Relaxed structures from a DFT study of Ti on Ga's site at the extrinsic stacking fault on (0001) in GaN (P63mc)

They can include metastable forms and reference structures, such as a clean host or a free molecule. Learned potentials proposed many of the starting structures, and made any amorphous part.

A guest at one site (Ga131N132Ti, charge +1), relaxed in r2SCAN:
264
Lattice="9.551 -5.5143 0 0 11.0286 0 0 0 28.5262" pbc="T T T"
Ga 4.776 -2.757 0.001
Ga 7.96 -2.757 0.001
Ga 0 0 0.002
Ga 3.184 0 0.001
Ga 6.368 0 0.001
Ga 1.592 2.757 0.001
Ga 4.776 2.757 0.001
Ga 7.96 2.757 0.001
Ga 0 5.514 0.001
Ga 3.184 5.514 0.001
Ga 6.368 5.514 0.001
Ga 1.592 8.271 0.001
N 4.776 -2.757 1.948
N 7.96 -2.757 1.949
N 0 0 1.949
N 3.184 0 1.949
N 6.368 0 1.948
N 1.592 2.757 1.949
N 4.776 2.757 1.948
N 7.96 2.757 1.949
N 0 5.514 1.948
N 3.184 5.514 1.948
N 6.368 5.514 1.949
N 1.592 8.271 1.949
Ga 6.368 -3.677 2.591
Ga 1.592 -0.919 2.591
Ga 4.776 -0.919 2.591
Ga 7.96 -0.919 2.591
Ga 0 1.838 2.591
Ga 3.184 1.838 2.591
Ga 6.368 1.838 2.591
Ga 1.592 4.595 2.591
Ga 4.776 4.595 2.591
Ga 7.96 4.595 2.591
Ga 0 7.352 2.591
Ga 3.184 7.352 2.591
N 6.368 -3.677 4.541
N 1.592 -0.919 4.541
N 4.776 -0.919 4.541
N 7.96 -0.919 4.541
N 0 1.838 4.541
N 3.184 1.838 4.541
N 6.368 1.838 4.541
N 1.592 4.595 4.541
N 4.776 4.595 4.541
N 7.959 4.595 4.541
N 0 7.352 4.541
N 3.184 7.352 4.541
Ga 4.776 -2.758 5.179
Ga 7.959 -2.758 5.18
Ga 0 0 5.18
Ga 3.184 0 5.18
Ga 6.368 0 5.179
Ga 1.592 2.757 5.18
Ga 4.776 2.757 5.179
Ga 7.959 2.757 5.18
Ga 0 5.514 5.179
Ga 3.184 5.514 5.179
Ga 6.368 5.514 5.18
Ga 1.592 8.271 5.18
N 4.776 -2.758 7.133
N 7.959 -2.758 7.133
N 0 -0.001 7.133
N 3.184 -0.001 7.133
N 6.368 -0.001 7.133
N 1.592 2.757 7.133
N 4.776 2.757 7.133
N 7.959 2.757 7.133
N 0 5.514 7.133
N 3.184 5.514 7.133
N 6.368 5.514 7.133
N 1.592 8.271 7.133
Ga 6.368 -3.677 7.768
Ga 1.592 -0.92 7.768
Ga 4.776 -0.92 7.768
Ga 7.959 -0.919 7.768
Ga 0 1.838 7.768
Ga 3.184 1.838 7.768
Ga 6.367 1.837 7.768
Ga 1.592 4.595 7.768
Ga 4.776 4.595 7.768
Ga 7.959 4.595 7.768
Ga 0 7.352 7.768
Ga 3.184 7.352 7.768
N 6.368 -3.677 9.725
N 1.592 -0.92 9.725
N 4.776 -0.92 9.724
N 7.96 -0.919 9.724
N 0 1.838 9.725
N 3.184 1.838 9.725
N 6.367 1.838 9.724
N 1.592 4.595 9.724
N 4.776 4.595 9.724
N 7.959 4.595 9.724
N 0 7.352 9.725
N 3.184 7.352 9.724
Ga 4.776 -2.758 10.354
Ga 7.959 -2.757 10.354
Ga 0 -0.001 10.353
Ga 3.184 -0.001 10.354
Ga 6.368 -0.001 10.354
Ga 1.592 2.757 10.354
Ga 4.776 2.757 10.354
Ga 7.959 2.756 10.354
Ga 0 5.514 10.354
Ga 3.184 5.514 10.354
Ga 6.367 5.514 10.354
Ga 1.592 8.27 10.354
N 4.776 -2.758 12.316
N 7.959 -2.757 12.316
N 0 -0.001 12.317
N 3.185 -0.001 12.316
N 6.368 -0.001 12.315
N 1.592 2.757 12.316
N 4.776 2.757 12.316
N 7.959 2.756 12.316
N 0 5.514 12.316
N 3.184 5.514 12.315
N 6.367 5.514 12.316
N 1.593 8.27 12.316
Ga 7.958 -4.595 12.941
Ga 3.185 -1.839 12.945
Ga 6.367 -1.838 12.947
Ga 1.594 0.92 12.941
Ga 4.777 0.919 12.947
Ga 7.959 0.918 12.947
Ga 0 3.677 12.945
Ga 3.184 3.677 12.947
Ga 6.367 3.675 12.945
Ga 1.592 6.432 12.947
Ga 4.775 6.433 12.947
Ga 0 9.188 12.941
N 7.958 -4.595 14.91
N 3.183 -1.838 14.912
N 6.367 -1.838 14.91
N 1.594 0.919 14.91
N 4.777 0.919 14.91
N 7.96 0.917 14.91
N 0 3.675 14.912
N 3.185 3.676 14.91
N 6.368 3.676 14.912
N 1.592 6.432 14.91
N 4.775 6.434 14.91
N 0 9.188 14.91
Ga 6.362 -3.674 15.542
Ga 1.594 -0.921 15.517
Ga 4.777 -0.918 15.543
Ga 7.957 -0.919 15.543
Ga 0 1.84 15.517
Ga 3.189 1.841 15.542
Ga 6.369 1.835 15.543
Ga 1.595 4.595 15.543
Ga 4.774 4.597 15.543
Ga 7.957 4.593 15.517
Ga 0 7.346 15.542
Ga 3.183 7.349 15.543
N 6.365 -3.675 17.503
N 1.576 -0.91 17.514
N 4.774 -0.919 17.502
N 7.96 -0.921 17.502
N 0 1.818 17.514
N 3.186 1.839 17.503
N 6.369 1.839 17.502
N 1.592 4.593 17.502
N 4.777 4.595 17.502
N 7.976 4.604 17.514
N 0 7.349 17.503
N 3.183 7.353 17.502
Ga 4.771 -2.755 18.152
Ga 7.936 -2.742 18.157
Ti 0 -0.001 18.153
Ga 3.209 0.012 18.157
Ga 6.368 -0.001 18.151
Ga 7.958 2.728 18.157
Ga 1.616 2.772 18.157
Ga 4.781 2.759 18.152
Ga 0 5.508 18.152
Ga 3.184 5.514 18.151
Ga 6.342 5.526 18.157
Ga 1.594 8.243 18.157
N 4.776 -2.758 20.099
N 7.958 -2.757 20.099
N 0 -0.001 20.075
N 3.185 0 20.099
N 6.368 -0.001 20.097
N 1.593 2.757 20.099
N 4.776 2.757 20.099
N 7.959 2.755 20.099
N 0 5.514 20.099
N 3.184 5.514 20.097
N 6.366 5.514 20.099
N 1.592 8.269 20.099
Ga 6.364 -3.675 20.754
Ga 1.617 -0.934 20.76
Ga 4.781 -0.922 20.752
Ga 7.959 -0.914 20.752
Ga 3.188 1.84 20.754
Ga 6.363 1.834 20.752
Ga 0 1.867 20.76
Ga 1.593 4.601 20.752
Ga 4.77 4.593 20.752
Ga 7.934 4.58 20.76
Ga 0 7.348 20.754
Ga 3.189 7.348 20.752
N 6.368 -3.677 22.694
N 1.591 -0.919 22.691
N 4.776 -0.919 22.693
N 7.96 -0.92 22.693
N 0 1.836 22.691
N 3.184 1.838 22.694
N 6.368 1.838 22.693
N 1.592 4.594 22.693
N 4.776 4.595 22.693
N 7.961 4.596 22.691
N 0 7.352 22.694
N 3.184 7.352 22.693
Ga 4.775 -2.757 23.346
Ga 7.957 -2.756 23.346
Ga 0 0 23.346
Ga 3.187 0.001 23.346
Ga 6.368 0 23.346
Ga 1.595 2.758 23.346
Ga 4.777 2.757 23.346
Ga 7.96 2.753 23.346
Ga 0 5.513 23.346
Ga 3.184 5.514 23.346
Ga 6.365 5.516 23.346
Ga 1.592 8.268 23.346
N 4.776 -2.758 25.288
N 7.96 -2.758 25.287
N 0 0 25.286
N 3.184 -0.001 25.287
N 6.368 0 25.288
N 1.592 2.756 25.287
N 4.776 2.757 25.288
N 7.96 2.757 25.287
N 0 5.514 25.288
N 3.184 5.514 25.288
N 6.368 5.514 25.287
N 1.592 8.272 25.287
Ga 6.368 -3.677 25.937
Ga 1.592 -0.919 25.938
Ga 4.776 -0.92 25.937
Ga 7.96 -0.919 25.937
Ga 0 1.838 25.937
Ga 3.184 1.838 25.937
Ga 6.367 1.838 25.937
Ga 1.592 4.595 25.937
Ga 4.776 4.595 25.937
Ga 7.96 4.595 25.937
Ga 0 7.352 25.937
Ga 3.184 7.352 25.937
N 6.368 -3.676 27.881
N 1.592 -0.919 27.882
N 4.776 -0.919 27.882
N 7.96 -0.919 27.882
N 0 1.838 27.882
N 3.184 1.838 27.881
N 6.368 1.838 27.881
N 1.592 4.595 27.882
N 4.776 4.595 27.882
N 7.96 4.595 27.881
N 0 7.352 27.881
N 3.184 7.352 27.882

A guest at one site (Ga131N132Ti, charge +1), relaxed in r2SCAN:
264
Lattice="9.551 -5.5143 0 0 11.0286 0 0 0 28.5262" pbc="T T T"
Ga 7.954 -2.755 0.003
Ga 3.184 -0.026 0.004
Ga 6.371 -0.002 0.004
Ga 9.546 0.003 0.003
Ga 1.569 2.77 0.004
Ga 4.798 2.77 0.004
Ga 7.964 2.759 0.003
Ga 3.184 5.518 0.004
Ga 6.372 5.517 0.003
Ga 9.547 5.512 0.004
Ga 1.591 8.265 0.003
Ga 4.776 8.265 0.003
N 4.775 -2.757 1.944
N 7.96 -2.758 1.944
N 0 -0.001 1.944
N 3.184 0.003 1.937
N 6.367 -0.001 1.944
N 1.594 2.755 1.937
N 4.773 2.755 1.937
N 7.959 2.757 1.945
N 0 5.514 1.944
N 3.184 5.514 1.944
N 6.367 5.514 1.944
N 1.592 8.271 1.944
Ga 6.367 -3.677 2.596
Ga 9.549 -3.678 2.595
Ga 4.777 -0.92 2.595
Ga 7.96 -0.92 2.596
Ga 3.184 1.838 2.595
Ga 6.369 1.836 2.595
Ga 1.592 4.597 2.595
Ga 4.775 4.597 2.595
Ga 7.958 4.594 2.596
Ga 0 7.352 2.596
Ga 3.184 7.353 2.596
Ga 1.59 10.108 2.595
N 6.367 -3.677 4.539
N 1.593 -0.919 4.537
N 4.775 -0.919 4.537
N 7.959 -0.919 4.539
N 0.001 1.838 4.537
N 3.184 1.838 4.535
N 6.366 1.838 4.537
N 1.592 4.594 4.537
N 4.775 4.594 4.537
N 7.959 4.595 4.539
N 0 7.352 4.539
N 3.184 7.352 4.539
Ga 4.775 -2.758 5.187
Ga 7.959 -2.757 5.187
Ga 0 0 5.187
Ga 3.184 0 5.188
Ga 6.367 0 5.187
Ga 1.592 2.757 5.188
Ga 4.775 2.757 5.188
Ga 7.959 2.757 5.187
Ga 0 5.514 5.187
Ga 3.184 5.514 5.187
Ga 6.367 5.514 5.187
Ga 1.592 8.271 5.187
N 4.776 -2.757 7.132
N 7.96 -2.758 7.132
N 0 0 7.132
N 3.184 0 7.132
N 6.367 0 7.132
N 1.592 2.757 7.132
N 4.775 2.757 7.132
N 7.959 2.757 7.132
N 0 5.514 7.132
N 3.184 5.514 7.132
N 6.367 5.514 7.132
N 1.592 8.271 7.132
Ga 6.368 -3.677 7.778
Ga 1.592 -0.919 7.778
Ga 4.776 -0.919 7.778
Ga 7.959 -0.919 7.778
Ga 0 1.838 7.778
Ga 3.184 1.838 7.779
Ga 6.367 1.838 7.778
Ga 1.592 4.595 7.778
Ga 4.776 4.595 7.778
Ga 7.959 4.595 7.778
Ga 0 7.352 7.778
Ga 3.184 7.352 7.778
N 6.368 -3.676 9.726
N 1.592 -0.919 9.726
N 4.776 -0.919 9.726
N 7.959 -0.919 9.726
N 0 1.838 9.726
N 3.184 1.838 9.727
N 6.368 1.838 9.726
N 1.592 4.595 9.726
N 4.776 4.595 9.726
N 7.96 4.595 9.726
N 0 7.352 9.726
N 3.184 7.352 9.726
Ga 4.776 -2.757 10.367
Ga 7.959 -2.757 10.367
Ga 0 0 10.367
Ga 3.184 0 10.367
Ga 6.368 0 10.367
Ga 1.592 2.757 10.367
Ga 4.776 2.757 10.367
Ga 7.96 2.757 10.367
Ga 0 5.514 10.367
Ga 3.184 5.514 10.367
Ga 6.368 5.514 10.367
Ga 1.592 8.271 10.367
N 4.776 -2.757 12.32
N 7.96 -2.757 12.32
N 0.001 0 12.32
N 3.184 0 12.32
N 6.368 0 12.32
N 1.592 2.757 12.32
N 4.776 2.757 12.32
N 7.96 2.757 12.32
N 0 5.514 12.32
N 3.184 5.514 12.32
N 6.368 5.514 12.32
N 1.592 8.271 12.32
Ga 7.96 -4.595 12.959
Ga 3.184 -1.838 12.96
Ga 6.368 -1.838 12.959
Ga 1.592 0.919 12.96
Ga 4.776 0.919 12.96
Ga 7.96 0.919 12.959
Ga 0 3.676 12.959
Ga 3.184 3.676 12.96
Ga 6.368 3.676 12.96
Ga 1.592 6.433 12.959
Ga 4.776 6.433 12.959
Ga 0.001 9.19 12.959
N 7.96 -4.595 14.915
N 3.184 -1.838 14.916
N 6.368 -1.838 14.915
N 1.593 0.919 14.916
N 4.776 0.919 14.916
N 7.96 0.919 14.915
N 0.001 3.676 14.915
N 3.184 3.676 14.916
N 6.368 3.676 14.916
N 1.593 6.433 14.915
N 4.776 6.433 14.915
N 0.001 9.191 14.915
Ga 6.368 -3.676 15.551
Ga 1.593 -0.919 15.552
Ga 4.776 -0.919 15.552
Ga 7.96 -0.919 15.551
Ga 0.001 1.838 15.552
Ga 3.184 1.838 15.552
Ga 6.368 1.838 15.552
Ga 1.592 4.595 15.552
Ga 4.776 4.595 15.552
Ga 7.96 4.595 15.551
Ga 0.001 7.352 15.551
Ga 3.184 7.352 15.551
N 6.368 -3.676 17.51
N 1.593 -0.919 17.511
N 4.776 -0.919 17.511
N 7.96 -0.919 17.51
N 0.001 1.838 17.511
N 3.184 1.838 17.512
N 6.368 1.838 17.511
N 1.593 4.595 17.511
N 4.776 4.595 17.511
N 7.96 4.596 17.51
N 0.001 7.353 17.51
N 3.184 7.352 17.51
Ga 4.776 -2.757 18.144
Ga 7.96 -2.757 18.144
Ga 0.001 0 18.144
Ga 3.184 0 18.145
Ga 6.368 0 18.144
Ga 1.592 2.758 18.145
Ga 4.777 2.758 18.145
Ga 7.96 2.758 18.144
Ga 0 5.515 18.144
Ga 3.184 5.515 18.144
Ga 6.368 5.515 18.144
Ga 1.593 8.271 18.144
N 4.776 -2.757 20.103
N 7.96 -2.757 20.103
N 0 0 20.104
N 3.184 0 20.107
N 6.369 0 20.104
N 1.592 2.758 20.107
N 4.776 2.757 20.107
N 7.96 2.757 20.103
N 0.001 5.515 20.103
N 3.184 5.515 20.104
N 6.368 5.515 20.103
N 1.592 8.272 20.103
Ga 6.368 -3.676 20.733
Ga 9.549 -3.677 20.731
Ga 4.779 -0.92 20.731
Ga 7.961 -0.919 20.733
Ga 3.184 1.838 20.729
Ga 6.371 1.837 20.731
Ga 1.592 4.598 20.731
Ga 4.777 4.598 20.731
Ga 7.959 4.595 20.733
Ga 0.001 7.353 20.733
Ga 3.184 7.354 20.733
Ga 1.59 10.108 20.731
N 6.368 -3.676 22.693
N 9.55 -3.677 22.696
N 4.778 -0.92 22.696
N 7.96 -0.919 22.693
N 3.184 1.838 22.704
N 6.37 1.837 22.696
N 1.592 4.597 22.696
N 4.776 4.597 22.696
N 7.96 4.595 22.693
N 0 7.353 22.693
N 3.184 7.353 22.693
N 1.591 10.109 22.696
Ga 7.956 -2.755 23.325
Ga 3.184 -0.011 23.299
Ga 6.371 -0.002 23.326
Ga 9.548 0.002 23.325
Ga 1.583 2.763 23.299
Ga 4.786 2.763 23.299
Ga 7.963 2.759 23.325
Ga 3.184 5.518 23.326
Ga 6.371 5.517 23.325
Ga 9.548 5.513 23.326
Ga 1.592 8.268 23.325
Ga 4.776 8.268 23.325
N 4.775 -2.758 25.282
N 7.959 -2.757 25.282
N 3.184 0.008 25.29
N 6.369 -0.001 25.283
N 1.599 2.753 25.29
N 4.768 2.753 25.29
N 7.96 2.758 25.282
N 0 5.514 25.282
N 3.184 5.516 25.283
N 6.368 5.514 25.282
N 9.55 5.513 25.283
N 1.592 8.271 25.282
Ga 6.368 -3.676 25.928
Ga 9.523 -3.688 25.934
Ga 4.8 -0.938 25.934
Ga 7.963 -0.922 25.929
Ti 3.184 1.838 25.903
Ga 6.396 1.826 25.934
Ga 1.588 4.625 25.934
Ga 4.779 4.625 25.934
Ga 7.955 4.593 25.929
Ga 0 7.352 25.928
Ga 3.184 7.357 25.929
Ga 1.568 10.091 25.934
N 3.184 1.838 27.829
N 6.367 -3.677 27.875
N 9.549 -3.677 27.875
N 4.777 -0.921 27.875
N 7.959 -0.919 27.876
N 6.369 1.837 27.875
N 1.592 4.597 27.875
N 4.776 4.597 27.875
N 7.959 4.595 27.876
N 0 7.352 27.875
N 3.184 7.352 27.876
N 1.59 10.108 27.875

A guest at one site (Ga131N132Ti, charge +1), relaxed in r2SCAN:
264
Lattice="9.551 -5.5143 0 0 11.0286 0 0 0 28.5262" pbc="T T T"
Ga 7.936 -2.739 0
Ga 3.212 0.012 0
Ga 7.956 2.727 0
Ga 1.617 2.775 0
Ga 6.34 5.526 0
Ga 1.596 8.241 0
N 4.776 -2.757 1.942
N 7.958 -2.756 1.942
N 0.001 0 1.895
N 3.186 0.001 1.942
N 6.368 0 1.941
N 1.594 2.758 1.942
N 4.776 2.757 1.942
N 7.96 2.755 1.942
N 0.001 5.514 1.942
N 3.184 5.514 1.941
N 6.366 5.515 1.942
N 1.593 8.269 1.942
Ga 6.364 -3.674 2.596
Ga 1.615 -0.932 2.596
Ga 4.782 -0.921 2.595
Ga 7.959 -0.913 2.595
Ga 3.188 1.84 2.596
Ga 6.363 1.835 2.595
Ga 0.001 1.864 2.596
Ga 1.593 4.601 2.595
Ga 4.771 4.593 2.595
Ga 7.937 4.582 2.596
Ga 0.001 7.348 2.596
Ga 3.189 7.349 2.595
N 6.368 -3.676 4.537
N 1.59 -0.918 4.53
N 4.776 -0.919 4.537
N 7.96 -0.92 4.537
N 0.001 1.835 4.53
N 3.185 1.838 4.537
N 6.368 1.838 4.537
N 1.592 4.595 4.537
N 4.777 4.595 4.537
N 7.963 4.597 4.53
N 0.001 7.352 4.537
N 3.184 7.353 4.537
Ga 4.775 -2.757 5.189
Ga 7.958 -2.756 5.188
Ga 0.001 0 5.188
Ga 3.186 0.001 5.188
Ga 6.368 0 5.189
Ga 1.595 2.758 5.188
Ga 4.777 2.757 5.189
Ga 7.96 2.755 5.188
Ga 0.001 5.513 5.189
Ga 3.184 5.514 5.189
Ga 6.366 5.516 5.188
Ga 1.592 8.269 5.188
N 4.776 -2.757 7.131
N 7.961 -2.758 7.13
N 0.001 0 7.128
N 3.183 -0.001 7.13
N 6.368 0 7.132
N 1.592 2.756 7.13
N 4.776 2.757 7.131
N 7.96 2.758 7.13
N 0.001 5.514 7.131
N 3.184 5.514 7.132
N 6.369 5.514 7.13
N 1.592 8.272 7.13
Ga 6.368 -3.676 7.78
Ga 1.592 -0.919 7.781
Ga 4.776 -0.919 7.78
Ga 7.96 -0.919 7.78
Ga 0.001 1.838 7.781
Ga 3.184 1.838 7.78
Ga 6.368 1.838 7.78
Ga 1.592 4.595 7.78
Ga 4.776 4.595 7.78
Ga 7.96 4.595 7.781
Ga 0.001 7.353 7.78
Ga 3.184 7.352 7.78
N 6.368 -3.676 9.725
N 1.592 -0.919 9.725
N 4.776 -0.919 9.725
N 7.96 -0.919 9.725
N 0.001 1.838 9.725
N 3.184 1.838 9.725
N 6.368 1.838 9.725
N 1.593 4.595 9.725
N 4.777 4.595 9.725
N 7.96 4.595 9.725
N 0.001 7.352 9.725
N 3.184 7.352 9.725
Ga 4.776 -2.757 10.369
Ga 7.96 -2.757 10.37
Ga 0.001 0 10.37
Ga 3.184 0 10.37
Ga 6.368 0 10.369
Ga 1.593 2.757 10.37
Ga 4.776 2.757 10.369
Ga 7.96 2.757 10.37
Ga 0.001 5.514 10.369
Ga 3.184 5.514 10.369
Ga 6.368 5.514 10.37
Ga 1.592 8.271 10.37
N 4.776 -2.757 12.319
N 7.96 -2.757 12.32
N 0.001 0 12.32
N 3.184 0 12.32
N 6.368 0 12.319
N 1.593 2.757 12.32
N 4.776 2.757 12.319
N 7.96 2.757 12.32
N 0.001 5.514 12.319
N 3.184 5.514 12.319
N 6.368 5.514 12.32
N 1.592 8.271 12.32
Ga 7.96 -4.595 12.963
Ga 3.184 -1.838 12.963
Ga 6.368 -1.838 12.963
Ga 1.593 0.919 12.963
Ga 4.776 0.919 12.963
Ga 7.96 0.919 12.963
Ga 0.001 3.676 12.963
Ga 3.184 3.676 12.963
Ga 6.368 3.676 12.963
Ga 1.593 6.433 12.963
Ga 4.776 6.433 12.963
Ga 0.001 9.19 12.963
N 7.96 -4.595 14.916
N 3.184 -1.838 14.916
N 6.368 -1.838 14.916
N 1.592 0.919 14.916
N 4.776 0.919 14.916
N 7.96 0.919 14.916
N 0.001 3.676 14.916
N 3.184 3.676 14.916
N 6.368 3.676 14.916
N 1.592 6.433 14.916
N 4.776 6.433 14.916
N 0.001 9.19 14.916
Ga 6.368 -3.676 15.555
Ga 1.592 -0.919 15.556
Ga 4.776 -0.919 15.555
Ga 7.96 -0.919 15.555
Ga 0.001 1.838 15.556
Ga 3.184 1.838 15.555
Ga 6.368 1.838 15.555
Ga 1.592 4.595 15.555
Ga 4.776 4.595 15.555
Ga 7.96 4.595 15.556
Ga 0.001 7.352 15.555
Ga 3.184 7.352 15.555
N 6.368 -3.676 17.511
N 1.592 -0.919 17.511
N 4.776 -0.919 17.511
N 7.96 -0.919 17.511
N 0.001 1.838 17.512
N 3.184 1.838 17.511
N 6.368 1.838 17.511
N 1.592 4.595 17.511
N 4.776 4.595 17.511
N 7.96 4.595 17.512
N 0.001 7.352 17.511
N 3.184 7.352 17.511
Ga 4.776 -2.757 18.148
Ga 7.96 -2.757 18.149
Ga 0.001 0 18.15
Ga 3.184 0 18.149
Ga 6.368 0 18.148
Ga 1.592 2.757 18.149
Ga 4.776 2.757 18.148
Ga 7.96 2.757 18.149
Ga 0.001 5.514 18.148
Ga 3.184 5.514 18.148
Ga 6.368 5.514 18.149
Ga 1.592 8.271 18.149
N 4.776 -2.757 20.105
N 7.96 -2.757 20.106
N 0.001 0 20.107
N 3.184 0 20.106
N 6.368 0 20.105
N 1.592 2.757 20.106
N 4.776 2.757 20.105
N 7.96 2.757 20.106
N 0.001 5.514 20.105
N 3.184 5.514 20.105
N 6.368 5.514 20.106
N 1.592 8.272 20.106
Ga 6.368 -3.676 20.736
Ga 1.593 -0.919 20.737
Ga 4.776 -0.919 20.736
Ga 7.96 -0.919 20.736
Ga 0.001 1.839 20.737
Ga 3.184 1.838 20.736
Ga 6.368 1.838 20.736
Ga 1.593 4.596 20.736
Ga 4.776 4.595 20.736
Ga 7.959 4.595 20.737
Ga 0.001 7.352 20.736
Ga 3.185 7.352 20.736
N 6.368 -3.676 22.696
N 1.593 -0.919 22.7
N 4.776 -0.919 22.695
N 7.96 -0.919 22.695
N 0.001 1.838 22.699
N 3.185 1.838 22.696
N 6.368 1.838 22.695
N 1.593 4.595 22.695
N 4.776 4.595 22.695
N 7.96 4.595 22.699
N 0.001 7.352 22.696
N 3.184 7.352 22.695
Ga 4.775 -2.757 23.325
Ga 7.958 -2.755 23.323
Ga 0.001 0 23.321
Ga 3.187 0.001 23.323
Ga 6.368 0 23.325
Ga 1.595 2.759 23.323
Ga 4.777 2.758 23.325
Ga 7.959 2.754 23.323
Ga 0.001 5.513 23.325
Ga 3.184 5.514 23.325
Ga 6.365 5.515 23.323
Ga 1.593 8.269 23.323
N 4.776 -2.757 25.285
N 7.958 -2.756 25.288
N 0 0 25.296
N 3.186 0.001 25.288
N 6.368 0 25.285
N 1.594 2.758 25.288
N 4.776 2.757 25.285
N 7.96 2.755 25.288
N 0.001 5.514 25.285
N 3.184 5.514 25.285
N 6.366 5.515 25.288
N 1.593 8.27 25.288
Ga 6.365 -3.674 25.918
Ga 1.602 -0.925 25.891
Ga 4.78 -0.921 25.917
Ga 7.96 -0.915 25.917
Ga 0.001 1.849 25.891
Ga 3.187 1.84 25.918
Ga 6.365 1.836 25.917
Ga 1.593 4.599 25.917
Ga 4.773 4.594 25.917
Ga 7.95 4.59 25.891
Ga 0.001 7.349 25.918
Ga 3.187 7.35 25.917
N 6.366 -3.675 27.875
N 1.585 -0.915 27.883
N 4.777 -0.92 27.874
N 7.96 -0.918 27.874
N 0.001 1.83 27.883
N 3.186 1.839 27.875
N 6.367 1.838 27.874
N 1.592 4.596 27.874
N 4.776 4.595 27.874
N 7.967 4.599 27.883
N 0.001 7.35 27.875
N 3.185 7.352 27.874
Ga 4.772 -2.755 28.522
Ti 0.001 0 28.495
Ga 6.368 0 28.52
Ga 4.78 2.759 28.522
Ga 0.001 5.51 28.522
Ga 3.184 5.514 28.52
